Relaxed point defects in BiKO2 (C2/c)

Each is one defect in a periodic cell, named by the atoms that it adds and removes. Nearby atoms may have rearranged, and its site needn't be the most stable one. Unless it was free, the lattice is the bulk crystal's, which may come from another functional.

O in place of one Bi atom (Bi11K12O25, charge +2, atomic moments summing to 0.8 μB), loosely relaxed in r2SCAN:
48
Lattice="3.4165 -7.9705 -4.8901 -8.3564 3.9852 -4.8873 2.9087 3.9852 -9.7793" pbc="T T T"
O -2.52 0.57 -17.199
O -3.112 0.543 -15.967
K -0.604 -1.004 -15.921
O -3.448 6.486 -13.686
O 3.106 -0.368 -13.63
O -0.758 3.641 -13.61
K 1.577 -2.881 -13.533
Bi -2.568 4.688 -13.523
Bi 1.517 0.976 -13.447
O -4.062 3.299 -13.389
O -0.092 -0.406 -13.283
K -2.465 0.982 -13.283
O -2.546 4.598 -11.353
O -2.481 -3.308 -11.242
K 3.747 -1.063 -11.158
O 1.47 0.545 -11.149
Bi -0.1 -0.808 -11.049
Bi -4.16 3.209 -10.958
Bi 3.468 -4.967 -10.919
O 2.119 -3.431 -10.91
K -0.076 3.111 -10.927
O -5.7 4.598 -10.94
K -4.28 -1.17 -10.808
O -1.669 0.663 -10.669
O -4.173 3.648 -8.762
O 3.532 -4.555 -8.745
O -0.144 -0.613 -8.663
K -1.947 -2.969 -8.592
K -5.815 1.122 -8.571
K 2.127 1.297 -8.625
Bi -5.802 4.998 -8.584
Bi 2.005 -3.057 -8.518
Bi -1.645 0.767 -8.523
O 0.407 -4.398 -8.419
O -3.45 -0.232 -8.36
O -0.771 2.582 -8.327
O 1.924 -3.387 -6.274
O -1.889 0.72 -6.316
Bi -7.443 3.19 -6.276
Bi 0.271 -4.704 -6.116
K 0.406 -1.026 -6.08
Bi -3.494 -0.713 -6.105
K -3.679 3.048 -6.124
O -1.312 -3.311 -5.958
O -5.167 0.567 -5.919
O 1.022 -0.432 -3.6
K -1.395 1.092 -3.503
O -0.644 0.446 -1.035

O in place of one Bi atom (Bi11K12O25, charge +4, atomic moments summing to 0.8 μB), loosely relaxed in r2SCAN:
48
Lattice="3.4165 -7.9705 -4.8901 -8.3564 3.9852 -4.8873 2.9087 3.9852 -9.7793" pbc="T T T"
O -2.572 0.557 -17.256
O -3.153 0.508 -16.062
K -0.642 -0.959 -15.959
O -3.533 6.531 -13.807
O 3.108 -0.411 -13.647
O -0.786 3.706 -13.619
Bi -2.596 4.729 -13.562
K 1.592 -2.892 -13.506
Bi 1.486 0.914 -13.46
O -4.096 3.352 -13.374
O -0.138 -0.427 -13.288
K -2.488 0.997 -13.308
O -2.57 4.707 -11.397
O -2.432 -3.272 -11.224
O 1.481 0.554 -11.201
K 3.748 -1.099 -11.149
Bi -0.107 -0.798 -11.031
Bi -4.133 3.255 -10.981
Bi 3.426 -5.05 -10.943
O 2.092 -3.494 -10.864
K -0.119 3.105 -10.947
O -5.729 4.606 -10.885
K -4.22 -1.099 -10.806
O -1.663 0.671 -10.665
O -4.148 3.678 -8.771
O 3.556 -4.608 -8.744
O -0.129 -0.608 -8.671
K -5.789 1.102 -8.577
K 2.081 1.284 -8.625
Bi -5.782 4.981 -8.607
Bi 2.037 -3.126 -8.538
K -1.901 -2.938 -8.547
Bi -1.635 0.775 -8.519
O 0.421 -4.473 -8.357
O -3.435 -0.216 -8.343
O -0.746 2.59 -8.319
O 1.945 -3.399 -6.282
O -1.867 0.751 -6.309
Bi -7.376 3.272 -6.183
Bi 0.314 -4.714 -6.1
K 0.408 -1.046 -6.063
Bi -3.501 -0.662 -6.098
K -3.662 3.042 -6.129
O -1.291 -3.382 -5.944
O -5.197 0.612 -5.933
O 1.061 -0.491 -3.498
K -1.374 1.035 -3.498
O -0.655 0.435 -0.956

O in place of one Bi atom (Bi11K12O25, charge -2, atomic moments summing to 0.9 μB), loosely relaxed in r2SCAN:
48
Lattice="3.4165 -7.9705 -4.8901 -8.3564 3.9852 -4.8873 2.9087 3.9852 -9.7793" pbc="T T T"
O -2.237 1.362 -16.678
K -0.755 -0.915 -16.019
O -3.043 0.512 -15.776
O -3.887 6.627 -13.86
O -0.716 3.303 -13.708
O 3.092 -0.465 -13.627
Bi -2.4 4.966 -13.504
K 1.558 -2.898 -13.424
Bi 1.5 0.906 -13.435
O -0.071 -0.48 -13.34
K -2.422 1.099 -13.341
O -3.929 3.521 -13.339
O -2.531 -3.406 -11.245
O 1.434 0.505 -11.163
Bi 3.63 -4.967 -11.082
K 3.887 -1.108 -11.113
O -2.528 4.642 -11.103
Bi -0.196 -0.817 -10.996
Bi -4.094 3.267 -11.026
O -5.685 4.627 -10.964
O -1.734 0.585 -10.903
K -0.11 3.063 -10.928
O 2.153 -3.5 -10.829
K -4.305 -1.252 -10.801
O -0.306 -0.441 -8.743
K 2.093 1.173 -8.653
O -4.229 3.584 -8.727
O 3.558 -4.593 -8.554
K -2.053 -2.948 -8.603
Bi -1.867 0.987 -8.582
K -5.79 1.101 -8.582
Bi -5.847 4.941 -8.605
Bi 2.085 -3.143 -8.52
O 0.397 -4.401 -8.423
O -3.485 -0.527 -8.355
O -0.236 2.796 -8.245
O -1.924 0.671 -6.294
O 1.872 -3.428 -6.219
K 0.338 -1.01 -6.218
Bi -3.564 -0.796 -6.153
Bi -7.464 3.049 -6.2
Bi 0.26 -4.772 -6.119
K -3.652 3.027 -6.125
O -1.31 -3.373 -5.996
O -5.129 0.602 -5.99
O 0.992 -0.456 -3.729
K -1.382 1.008 -3.619
O -0.679 0.352 -1.092

O in place of one Bi atom (Bi11K12O25, charge -4, atomic moments summing to 0.9 μB), relaxed in r2SCAN:
48
Lattice="3.4165 -7.9705 -4.8901 -8.3564 3.9852 -4.8873 2.9087 3.9852 -9.7793" pbc="T T T"
K -0.92 -0.844 -16.263
O -2.947 1.11 -15.821
O -3.625 6.67 -13.911
O 3.055 -0.411 -13.634
O -0.643 3.191 -13.641
Bi 1.443 0.994 -13.503
Bi -2.187 4.921 -13.472
K 1.444 -2.756 -13.361
O -0.099 -0.421 -13.392
K -2.431 1.089 -13.32
O -3.793 3.554 -13.252
Bi 4.014 -4.425 -11.415
O -2.489 -3.386 -11.269
O 1.356 0.651 -11.198
K 3.819 -0.798 -11.059
Bi -0.206 -0.752 -11.019
Bi -3.948 3.25 -10.959
O -2.437 4.674 -11.008
K -4.223 -1.152 -10.879
O -1.787 0.574 -10.874
O -5.611 4.535 -10.944
O 2.273 -3.024 -10.803
K 0.066 3.126 -10.447
O -0.281 -0.466 -8.752
K -1.865 -2.933 -8.67
O -4.225 3.585 -8.679
O 3.632 -4.622 -8.61
Bi 2.234 -3.107 -8.584
K 2.211 0.859 -8.631
Bi -5.863 4.916 -8.63
O 0.528 -4.355 -8.465
K -5.781 1.116 -8.515
O -3.632 -0.725 -8.363
Bi -2.007 0.803 -8.443
O 1.68 3.289 -8.26
O -1.075 2.729 -7.756
O -1.998 0.239 -6.288
K 0.397 -1.05 -6.232
K -3.396 3.011 -6.166
Bi 0.322 -4.748 -6.113
O -1.293 -3.375 -6.056
O 1.917 -3.412 -6.142
Bi -3.712 -1.085 -6.11
Bi -7.483 3.146 -6.1
O -5.075 0.54 -5.946
K -1.338 1.02 -3.766
O 1.017 -0.521 -3.721
O -0.623 0.575 -1.23

K in place of one O atom (Bi12K13O23, charge +1), loosely relaxed in r2SCAN:
48
Lattice="3.4165 -7.9705 -4.8901 -8.3564 3.9852 -4.8873 2.9087 3.9852 -9.7793" pbc="T T T"
O -3.052 0.584 -16.064
K -0.755 -1.063 -15.875
K 2.037 -2.229 -13.614
O 3.295 -0.082 -13.555
O -4.824 7.307 -13.588
Bi 5.453 -3.194 -13.506
K -2.407 0.968 -13.451
O -0.784 3.427 -13.487
O 0.046 -0.437 -13.426
Bi 1.544 1.067 -13.429
O -4 3.377 -13.259
Bi -2.399 4.744 -13.264
K -4.137 -1.192 -11.169
Bi -0.137 -1.021 -11.244
O 1.385 0.43 -11.175
O -2.528 -3.584 -11.089
Bi -4.334 3.081 -11.054
Bi 3.759 -4.803 -10.969
O 2.043 -3.503 -10.997
K 3.811 -0.961 -10.996
O -1.804 0.23 -10.962
K -0.189 2.806 -10.973
O -2.579 4.318 -10.96
O -5.798 4.565 -10.951
O 3.558 -4.341 -8.771
O -0.28 -0.978 -8.816
Bi 1.987 -2.958 -8.71
Bi -1.872 0.35 -8.705
K 1.937 1.027 -8.625
Bi -5.712 4.693 -8.552
K -1.999 -3.145 -8.503
K -5.682 1.034 -8.503
O -3.546 -0.874 -8.426
O 0.336 3.506 -8.435
O 0.475 -4.387 -8.35
K -2.356 3.309 -8.267
O 2.025 -3.095 -6.35
O -2.109 0.512 -6.307
Bi -7.555 3.055 -6.164
Bi 0.5 -4.51 -6.122
K 0.273 -0.922 -6.104
Bi -3.635 -0.898 -6.008
O -1.219 -3.302 -5.925
O -5.194 0.513 -5.844
K -3.769 2.814 -5.739
K -1.333 1.085 -3.671
O 0.933 -0.569 -3.532
O -0.794 0.438 -1.121

K in place of one O atom (Bi12K13O23, charge +3), loosely relaxed in r2SCAN:
48
Lattice="3.4165 -7.9705 -4.8901 -8.3564 3.9852 -4.8873 2.9087 3.9852 -9.7793" pbc="T T T"
Bi -2.621 0.695 -18.264
O -2.946 0.291 -16.019
K -0.558 -1.182 -15.869
K 2.45 -2.736 -13.74
O 3.245 -0.265 -13.666
O -4.485 7.264 -13.656
O -0.858 3.306 -13.583
K -2.304 0.849 -13.52
Bi 1.495 0.888 -13.498
Bi -2.402 4.676 -13.383
O 0.067 -0.684 -13.266
O -4.017 3.25 -13.148
K -0.15 -3.294 -13
Bi 3.73 -4.96 -11.167
O 2.135 -3.59 -11.121
K 3.753 -1.06 -11.06
O 1.491 0.611 -11.121
Bi -3.945 2.814 -11.058
K -0.073 2.883 -11.015
K -4.181 -0.954 -10.949
Bi -0.13 -0.703 -10.918
O -2.482 4.267 -10.937
O -1.787 0.624 -10.837
O -5.386 4.145 -10.182
O 3.542 -4.691 -8.796
Bi 2.109 -3.146 -8.741
K -1.868 -2.866 -8.657
O -0.301 -0.355 -8.659
K -5.849 1.15 -8.569
Bi -6.662 4.949 -8.641
O 0.407 -4.343 -8.469
Bi -1.944 0.912 -8.507
K 2.109 0.94 -8.492
O 0.717 3.313 -8.495
O -3.543 -0.453 -8.417
O -5.857 4.236 -6.751
O 2.007 -3.228 -6.424
Bi 0.412 -4.598 -6.214
K 0.244 -1.079 -6.209
O -2.085 0.507 -6.226
Bi -7.575 2.968 -6.15
Bi -3.65 -0.888 -6.146
O -1.281 -3.376 -6.036
O -5.275 0.487 -5.859
K -3.626 2.698 -5.863
O 0.448 -0.659 -3.588
K -1.681 1.029 -3.574
O -0.577 0.538 -1.034

K in place of one O atom (Bi12K13O23, charge +2, atomic moments summing to 0.7 μB), loosely relaxed in r2SCAN:
48
Lattice="3.4165 -7.9705 -4.8901 -8.3564 3.9852 -4.8873 2.9087 3.9852 -9.7793" pbc="T T T"
O -1.074 -0.665 -18.533
Bi -2.639 0.714 -18.249
O -2.956 0.272 -16.021
K -0.566 -1.211 -15.88
K 2.423 -2.75 -13.751
O 3.238 -0.29 -13.656
O -0.843 3.309 -13.584
K -2.299 0.872 -13.527
Bi 1.484 0.854 -13.492
Bi -2.406 4.673 -13.364
O 0.081 -0.728 -13.3
O -3.979 3.265 -13.21
K -0.16 -3.353 -13.024
Bi 3.706 -4.976 -11.167
O 2.137 -3.579 -11.111
O 1.472 0.576 -11.131
K 3.779 -1.05 -11.048
Bi -3.999 2.767 -11.013
K -0.099 2.863 -11.023
O -2.511 4.258 -10.997
K -4.179 -0.925 -10.938
Bi -0.14 -0.752 -10.902
O -1.781 0.605 -10.844
O -5.419 4.188 -10.179
O 3.55 -4.679 -8.791
Bi 2.129 -3.113 -8.708
O -0.28 -0.385 -8.69
K -1.866 -2.858 -8.647
K -5.846 1.146 -8.559
Bi -6.652 4.995 -8.63
O 0.427 -4.333 -8.457
K 2.118 0.926 -8.501
Bi -1.929 0.959 -8.531
O 0.717 3.314 -8.503
O -3.498 -0.449 -8.421
O -5.861 4.265 -6.707
O 1.979 -3.246 -6.394
Bi 0.395 -4.626 -6.225
K 0.234 -1.074 -6.2
Bi -3.628 -0.869 -6.153
O -2.07 0.529 -6.212
Bi -7.567 2.998 -6.143
O -1.286 -3.392 -6.042
O -5.237 0.499 -5.91
K -3.63 2.703 -5.846
O 0.474 -0.633 -3.571
K -1.682 1.03 -3.569
O -0.58 0.563 -1.031

K in place of one Bi atom (Bi11K13O24, charge -2), relaxed in r2SCAN:
48
Lattice="3.4165 -7.9705 -4.8901 -8.3564 3.9852 -4.8873 2.9087 3.9852 -9.7793" pbc="T T T"
K -0.749 -0.98 -15.943
O -3.098 0.503 -15.885
O -4.24 6.986 -13.763
O 3.155 -0.608 -13.564
O -0.74 3.491 -13.609
K 5.452 -2.949 -13.454
Bi -2.373 4.944 -13.454
K 1.554 -2.972 -13.387
Bi 1.602 0.818 -13.418
K -2.401 1.071 -13.426
O -0.035 -0.491 -13.319
O -3.92 3.523 -13.316
O -2.47 -3.449 -11.233
O 1.443 0.476 -11.132
O -2.47 4.58 -11.113
Bi 3.736 -4.883 -11.014
K 3.783 -1.093 -10.952
Bi -0.193 -0.842 -11.006
K -0.108 2.991 -10.973
Bi -4.044 3.197 -11.022
K -4.1 -1.116 -10.941
O -1.748 0.555 -10.897
O -5.625 4.556 -10.945
O 2.132 -3.459 -10.753
O -0.322 -0.501 -8.73
O -4.179 3.51 -8.726
K -1.91 -2.953 -8.587
Bi -1.895 0.904 -8.561
K 2.052 1.12 -8.587
Bi -5.81 4.866 -8.605
O 3.599 -4.493 -8.491
Bi 2.075 -3.123 -8.508
K -5.785 1.13 -8.548
O 0.425 -4.454 -8.39
O -3.519 -0.56 -8.387
O -0.016 3 -8.25
O -1.982 0.541 -6.267
O 1.885 -3.469 -6.164
K 0.352 -1.035 -6.2
Bi 0.322 -4.848 -6.134
Bi -3.583 -0.828 -6.081
K -3.578 2.971 -6.111
Bi -7.472 3.084 -6.112
O -1.257 -3.466 -5.952
O -5.174 0.559 -5.98
O 1.031 -0.507 -3.742
K -1.298 1.051 -3.702
O -0.674 0.455 -1.231

K in place of one Bi atom (Bi11K13O24, charge -1, atomic moments summing to 0.8 μB), loosely relaxed in r2SCAN:
48
Lattice="3.4165 -7.9705 -4.8901 -8.3564 3.9852 -4.8873 2.9087 3.9852 -9.7793" pbc="T T T"
O -3.096 0.451 -16.008
K -0.744 -0.963 -15.942
O -3.822 6.635 -13.774
O 3.148 -0.606 -13.564
O -0.725 3.538 -13.589
K 5.139 -2.66 -13.485
K -2.403 1.039 -13.482
Bi -2.443 4.9 -13.482
K 1.506 -2.956 -13.383
Bi 1.589 0.814 -13.419
O -0.035 -0.504 -13.321
O -3.954 3.462 -13.312
O -2.457 -3.443 -11.234
O -2.528 4.637 -11.165
O 1.449 0.497 -11.134
Bi 3.717 -4.914 -11.009
Bi -0.199 -0.806 -10.983
K -0.102 2.988 -10.97
Bi -4.058 3.189 -11.018
K -4.064 -1.091 -10.927
K 3.743 -1.095 -10.937
O -1.732 0.613 -10.906
O -5.67 4.517 -10.929
O 2.151 -3.459 -10.753
O -0.315 -0.447 -8.72
O -4.185 3.533 -8.726
K -1.89 -2.933 -8.6
K -5.753 1.108 -8.567
K 2.047 1.156 -8.59
Bi -5.795 4.891 -8.619
O 3.613 -4.498 -8.504
Bi 2.08 -3.128 -8.509
Bi -1.867 0.978 -8.547
O 0.425 -4.462 -8.394
O -3.533 -0.576 -8.339
O -0.166 2.888 -8.244
Bi 0.296 -4.832 -6.16
O 1.891 -3.487 -6.166
K 0.346 -1.026 -6.179
O -1.969 0.577 -6.249
Bi -7.402 3.055 -6.233
Bi -3.546 -0.813 -6.116
K -3.569 2.982 -6.097
O -1.267 -3.445 -5.964
O -5.175 0.552 -5.947
O 1.036 -0.515 -3.658
K -1.299 1.068 -3.635
O -0.584 0.395 -1.079

Bi in place of one O atom (Bi13K12O23, charge +1), loosely relaxed in r2SCAN:
48
Lattice="3.4165 -7.9705 -4.8901 -8.3564 3.9852 -4.8873 2.9087 3.9852 -9.7793" pbc="T T T"
O -1.212 -0.619 -18.484
O -2.961 0.504 -16.01
K -0.649 -1.149 -15.883
O 3.216 -0.18 -13.587
O -0.832 3.413 -13.481
O -4.019 3.587 -13.496
Bi -2.346 4.831 -13.455
Bi 5.602 -3.192 -13.432
O -0.01 -0.524 -13.377
K -2.34 0.99 -13.42
Bi 1.465 0.975 -13.431
K 2.173 -2.458 -13.258
Bi -4.65 2.921 -11.489
O -2.47 -3.475 -11.219
O 1.421 0.431 -11.201
Bi -0.139 -0.994 -11.106
K 3.856 -0.972 -11.058
Bi 3.795 -4.844 -10.984
K -4.099 -1.041 -10.975
O -5.909 4.524 -10.988
O 2.157 -3.481 -10.868
K -0.237 2.887 -10.922
O -2.869 4.114 -10.927
O -1.732 0.37 -10.82
Bi -3.356 3.395 -8.897
O -0.126 -0.886 -8.77
O 3.653 -4.473 -8.693
K 1.959 1.118 -8.704
Bi 2.036 -3.108 -8.634
K -1.878 -3.019 -8.575
Bi -5.959 4.93 -8.631
Bi -1.671 0.6 -8.549
K -5.767 0.971 -8.514
O 0.534 3.485 -8.407
O 0.476 -4.502 -8.339
O -3.399 -0.62 -8.337
O 1.954 -3.326 -6.251
Bi -7.461 3.102 -6.156
Bi 0.369 -4.684 -6.076
K 0.229 -1.085 -6.069
Bi -3.558 -0.867 -6.067
O -1.975 0.467 -6.148
O -1.299 -3.405 -5.967
O -5.089 0.646 -5.865
K -3.499 2.894 -5.847
K -1.356 1.054 -3.58
O 0.946 -0.564 -3.549
O -0.7 0.467 -1.055

Bi in place of one O atom (Bi13K12O23, charge +3), loosely relaxed in r2SCAN:
48
Lattice="3.4165 -7.9705 -4.8901 -8.3564 3.9852 -4.8873 2.9087 3.9852 -9.7793" pbc="T T T"
O -3.167 -0.305 -16.036
K -0.432 -1.107 -15.927
K 1.622 -2.578 -13.679
O -0.759 3.387 -13.6
O -4.7 7.183 -13.596
O 3.272 -0.411 -13.544
K -2.278 0.965 -13.541
Bi 5.663 -3.222 -13.403
Bi 1.651 0.933 -13.407
Bi -2.352 4.718 -13.438
O 0.043 -0.407 -13.313
O -3.924 3.237 -13.255
O 1.496 0.545 -11.102
K -0.11 2.866 -11.053
Bi -3.951 2.956 -11.138
O -2.397 4.327 -11.149
O 1.996 -3.195 -10.976
K -3.99 -1.095 -11.003
K 3.751 -1.043 -11.01
Bi -0.11 -0.805 -11.03
O -2.338 -3.676 -10.853
O -1.759 0.544 -10.864
O -5.378 4.422 -10.699
Bi -6.856 5.851 -9.658
O 3.543 -4.675 -8.659
O -0.25 -0.525 -8.702
O 0.354 3.811 -8.684
Bi -1.911 0.744 -8.597
Bi 2.12 -3.133 -8.536
K 2.094 0.922 -8.477
K -5.74 0.958 -8.53
K -1.759 -2.921 -8.435
O -3.484 -0.631 -8.407
O 0.512 -4.442 -8.325
Bi -5.07 4.445 -7.989
Bi -0.287 3.186 -6.774
O 2.054 -3.322 -6.251
O -1.981 0.422 -6.23
K 0.358 -1.104 -6.08
Bi -3.565 -0.932 -6.112
Bi 0.502 -4.742 -6.049
Bi -7.48 3.05 -6.041
O -1.147 -3.44 -5.895
O -5.184 0.438 -5.93
O 2.848 -7.382 -5.831
K -3.49 2.666 -5.748
O 1.318 -0.31 -3.474
K -1.483 0.953 -3.501

Bi in place of one O atom (Bi13K12O23, charge -1), loosely relaxed in r2SCAN:
48
Lattice="3.4165 -7.9705 -4.8901 -8.3564 3.9852 -4.8873 2.9087 3.9852 -9.7793" pbc="T T T"
O -1.285 -0.566 -18.445
O -2.983 0.537 -15.992
K -0.683 -1.118 -15.861
O 3.129 -0.26 -13.576
O -0.826 3.498 -13.571
O -4.124 3.779 -13.627
Bi -2.407 4.936 -13.573
Bi 5.535 -3.151 -13.423
K 1.956 -2.545 -13.359
O -0.066 -0.416 -13.384
Bi 1.465 1.013 -13.435
K -2.375 1.058 -13.423
Bi -4.333 3.159 -11.414
O -2.635 4.518 -11.442
O 1.374 0.533 -11.196
O -2.639 -3.358 -11.133
K 3.77 -1.001 -11.09
Bi -0.163 -0.924 -11.099
K -4.093 -1.017 -10.981
O -5.861 4.575 -10.973
Bi 3.748 -4.776 -10.946
K -0.384 2.977 -10.922
O 2.168 -3.368 -10.795
O -1.769 0.418 -10.846
O -0.126 -0.84 -8.793
O 3.658 -4.416 -8.659
K 1.903 1.145 -8.661
K -1.85 -3.041 -8.592
Bi -3.601 3.187 -8.601
Bi -5.959 4.865 -8.59
Bi 2.092 -2.995 -8.505
Bi -1.757 0.607 -8.514
K -5.792 0.789 -8.514
O -3.343 -0.774 -8.368
O 0.467 3.535 -8.366
O 0.518 -4.399 -8.287
O 1.971 -3.381 -6.193
O -1.929 0.374 -6.163
Bi 0.35 -4.702 -6.077
K 0.341 -1.076 -6.09
O -5.11 0.382 -6.052
Bi -7.517 3.128 -6.128
O -1.275 -3.377 -5.974
Bi -3.535 -0.981 -6.041
K -3.354 2.673 -5.655
K -1.379 1.044 -3.561
O 0.8 -0.534 -3.504
O -0.812 0.443 -1.022

Bi in place of one O atom (Bi13K12O23, charge -3), loosely relaxed in r2SCAN:
48
Lattice="3.4165 -7.9705 -4.8901 -8.3564 3.9852 -4.8873 2.9087 3.9852 -9.7793" pbc="T T T"
O -1.273 -0.565 -18.386
O -2.981 0.537 -15.936
K -0.666 -1.135 -15.833
O -4.133 3.846 -13.696
O 3.155 -0.226 -13.572
O -0.832 3.499 -13.575
Bi -2.389 4.978 -13.638
Bi 5.589 -3.125 -13.401
O -0.029 -0.407 -13.367
K -2.351 1.023 -13.384
Bi 1.508 1.088 -13.397
K 2.016 -2.533 -13.309
Bi -4.338 3.191 -11.512
O -2.628 4.55 -11.516
Bi -0.186 -1.011 -11.178
O 1.344 0.518 -11.218
O -2.62 -3.468 -11.109
K 3.778 -1.031 -11.102
O -5.818 4.62 -11.122
K -4.084 -1.05 -10.967
Bi 3.813 -4.849 -10.94
K -0.39 2.992 -10.908
O 2.192 -3.476 -10.818
O -1.761 0.362 -10.84
O -0.142 -0.882 -8.717
K 1.872 1.149 -8.724
Bi -3.568 3.211 -8.681
O 3.67 -4.425 -8.635
K -1.826 -3.098 -8.601
Bi 2.08 -3.025 -8.54
Bi -1.724 0.557 -8.498
K -5.759 0.808 -8.532
O -3.321 -0.824 -8.363
Bi -5.864 4.933 -8.444
O 0.561 -4.486 -8.314
O 0.511 3.541 -8.338
O 1.971 -3.402 -6.224
O -1.919 0.316 -6.15
Bi 0.36 -4.752 -6.069
O -5.091 0.3 -6.079
Bi -7.554 2.997 -6.148
O -1.232 -3.405 -5.999
Bi -3.51 -1.073 -6.025
K 0.413 -1.064 -6.043
K -3.323 2.651 -5.719
K -1.328 1.001 -3.553
O 0.868 -0.567 -3.443
O -0.786 0.422 -0.99

Bi in place of one O atom (Bi13K12O23, charge +2, atomic moments summing to 0.7 μB), loosely relaxed in r2SCAN:
48
Lattice="3.4165 -7.9705 -4.8901 -8.3564 3.9852 -4.8873 2.9087 3.9852 -9.7793" pbc="T T T"
O -3.242 -0.149 -16.134
K -0.459 -1.098 -15.921
Bi -3.455 -1.904 -14.541
K 1.604 -2.592 -13.674
O -0.742 3.411 -13.576
O -4.71 7.191 -13.624
O 3.267 -0.43 -13.515
K -2.262 1.015 -13.487
Bi 5.66 -3.197 -13.405
Bi 1.677 0.938 -13.381
Bi -2.376 4.706 -13.432
O 0.055 -0.378 -13.314
O -3.948 3.248 -13.266
O 1.519 0.519 -11.102
K -0.137 2.835 -11.064
Bi -4.015 2.956 -11.11
O -2.436 4.316 -11.144
K 3.764 -1.157 -11.007
K -3.94 -1.147 -10.983
Bi -0.094 -0.837 -11.046
O -2.269 -3.772 -10.871
O 1.978 -3.346 -10.91
O -1.746 0.492 -10.879
O -5.421 4.437 -10.71
O 0.374 3.858 -8.78
O -0.25 -0.55 -8.702
Bi 2.098 -3.11 -8.551
Bi -1.937 0.693 -8.614
O 3.609 -4.538 -8.487
K -5.717 0.886 -8.493
K 2.108 0.919 -8.496
K -1.745 -2.967 -8.447
O -3.478 -0.725 -8.383
O 0.533 -4.479 -8.312
Bi -5.023 4.35 -8.07
Bi -0.326 3.091 -6.901
O 2.019 -3.269 -6.225
O -1.992 0.42 -6.239
Bi -3.54 -0.972 -6.077
Bi -7.48 3.091 -6.088
Bi 0.513 -4.727 -6.04
K 0.392 -1.021 -6.038
O 2.871 -7.34 -5.861
O -1.144 -3.434 -5.882
O -5.188 0.357 -5.917
K -3.492 2.638 -5.755
O 1.237 -0.064 -3.457
K -1.437 0.993 -3.512

Bi in place of one K atom (Bi13K11O24, charge +2), loosely relaxed in r2SCAN:
48
Lattice="3.4165 -7.9705 -4.8901 -8.3564 3.9852 -4.8873 2.9087 3.9852 -9.7793" pbc="T T T"
O -1.296 -0.526 -18.411
O -3.01 0.528 -16.058
K -0.663 -1.043 -15.837
O -0.89 3.536 -13.769
K 1.475 -2.986 -13.454
O 3.417 -0.131 -13.456
K -2.308 1.029 -13.512
Bi 5.461 -3.127 -13.448
Bi 1.562 0.973 -13.395
O -4.028 3.476 -13.374
Bi -2.47 4.876 -13.441
O 0.098 -0.528 -13.313
O -2.525 4.511 -11.228
O -2.499 -3.597 -11.126
K -3.982 -1.133 -11.053
O 1.421 0.586 -11.115
K -0.167 3.005 -11.051
Bi -4.089 3.065 -11.144
Bi 3.772 -4.832 -11.033
K 3.683 -1.076 -10.989
Bi -0.17 -0.792 -11.009
O -1.751 0.604 -10.918
O 2.158 -3.464 -10.789
O -5.658 4.414 -10.838
O 3.71 -4.557 -8.711
O -0.408 -0.51 -8.721
O -4.276 3.123 -8.686
Bi 2.166 -3.162 -8.564
O -3.704 -0.178 -8.552
Bi -1.893 0.979 -8.635
Bi -5.791 1.072 -8.566
K -1.818 -2.965 -8.514
K 1.966 1.043 -8.518
Bi -5.776 4.614 -8.532
O 0.404 3.532 -8.427
O 0.586 -4.519 -8.227
O -2.065 0.566 -6.345
K 0.281 -1.021 -6.187
Bi -3.68 -0.75 -6.227
O -5.318 0.628 -6.235
Bi 0.463 -4.768 -6
O 2.102 -3.394 -6.01
K -3.548 2.943 -5.994
O -1.15 -3.446 -5.883
Bi -7.518 3.04 -5.949
K -1.345 0.993 -3.691
O 1.136 -0.915 -3.55
O -0.709 0.472 -1.092

One O vacancy (Bi24K24O47, charge +2), relaxed in r2SCAN:
95
Lattice="1.0156 -7.9705 9.7784 1.0156 7.9705 9.7784 -12.2807 0 -4.8863" pbc="T T T"
O -11.544 -0.529 -3.804
O -5.392 0.479 -1.361
K -10.933 -1.072 -1.213
Bi -6.989 -0.874 -1.224
O -8.599 0.497 -1.019
O -11.028 -4.496 1.096
O -7.081 -0.54 1.093
O -11.046 3.434 1.06
K -8.642 -3.008 1.184
Bi -8.62 0.848 1.215
Bi -0.867 0.826 1.223
K -4.741 1.043 1.226
O -2.442 -0.558 1.374
O -10.287 -0.554 1.461
O -0.953 0.509 3.538
O -4.896 4.534 3.525
O -4.886 -3.531 3.552
Bi -10.3 -0.908 3.563
O -8.748 0.452 3.577
K -10.433 -5.055 3.672
Bi -6.531 -4.835 3.692
K -6.407 -1.097 3.65
Bi -2.545 -0.857 3.681
K -10.374 2.921 3.67
K -2.579 2.918 3.652
Bi -6.469 3.152 3.686
O -8.099 -3.43 3.801
O -4.143 0.503 3.813
O -8.089 4.485 3.817
O -6.65 -4.474 5.976
O -2.663 -0.514 5.988
O -6.602 3.492 5.989
K -8.23 -6.925 6.13
Bi -8.228 -3.105 6.102
Bi -0.347 -3.145 6.125
K -4.283 -2.923 6.137
Bi -4.282 0.826 6.106
K -0.338 1.026 6.102
K -8.084 1.148 6.111
Bi -8.224 4.83 6.112
Bi -0.322 4.83 6.113
K -4.284 5.027 6.12
O -9.855 -4.426 6.234
O -5.884 -0.535 6.236
O -1.94 3.466 6.2
O -1.938 -4.505 6.299
O -9.801 3.431 6.262
O -8.338 -3.432 8.392
O -0.46 -3.441 8.434
O -4.423 0.492 8.411
Bi -2.054 3.036 8.399
O -0.464 4.398 8.408
O -8.322 4.507 8.414
K -5.987 -5.018 8.545
Bi -9.936 -4.798 8.523
K -2.104 -1.084 8.549
Bi -6.02 -0.874 8.539
Bi -2.044 -4.833 8.582
K -9.913 -1.032 8.619
K -5.986 2.917 8.561
Bi -9.909 3.135 8.573
K -2.049 6.88 8.556
O -3.662 -3.491 8.7
O -7.624 0.489 8.669
O -3.6 4.392 8.728
O 0.487 0.451 9.057
O -6.172 -0.577 10.847
O -2.185 -4.478 10.874
O -2.069 3.091 10.895
Bi -3.816 -3.153 10.989
K -7.7 -2.958 11.01
K 0.053 -2.949 11.002
Bi -7.734 0.817 10.992
K -3.973 0.989 11.016
Bi -0.343 1.244 11.014
Bi -3.605 4.63 11.04
K 0.18 5.036 10.989
O -9.339 -0.53 11.138
O -1.627 -0.356 11.092
O -5.384 -4.549 11.152
O -5.322 3.449 11.152
O 0.027 0.576 13.112
O -7.828 0.522 13.296
Bi -1.613 -0.807 13.43
K -5.521 -1.06 13.46
Bi -9.411 -0.852 13.453
O 0.778 -3.398 13.583
O -3.176 0.558 13.601
K -1.602 2.996 13.616
O 0.759 4.484 13.595
O -1.652 -0.499 15.691
Bi -3.273 0.853 15.92
K 0.663 1.068 15.886
O -4.867 -0.513 16.055
O 1.265 0.5 18.478
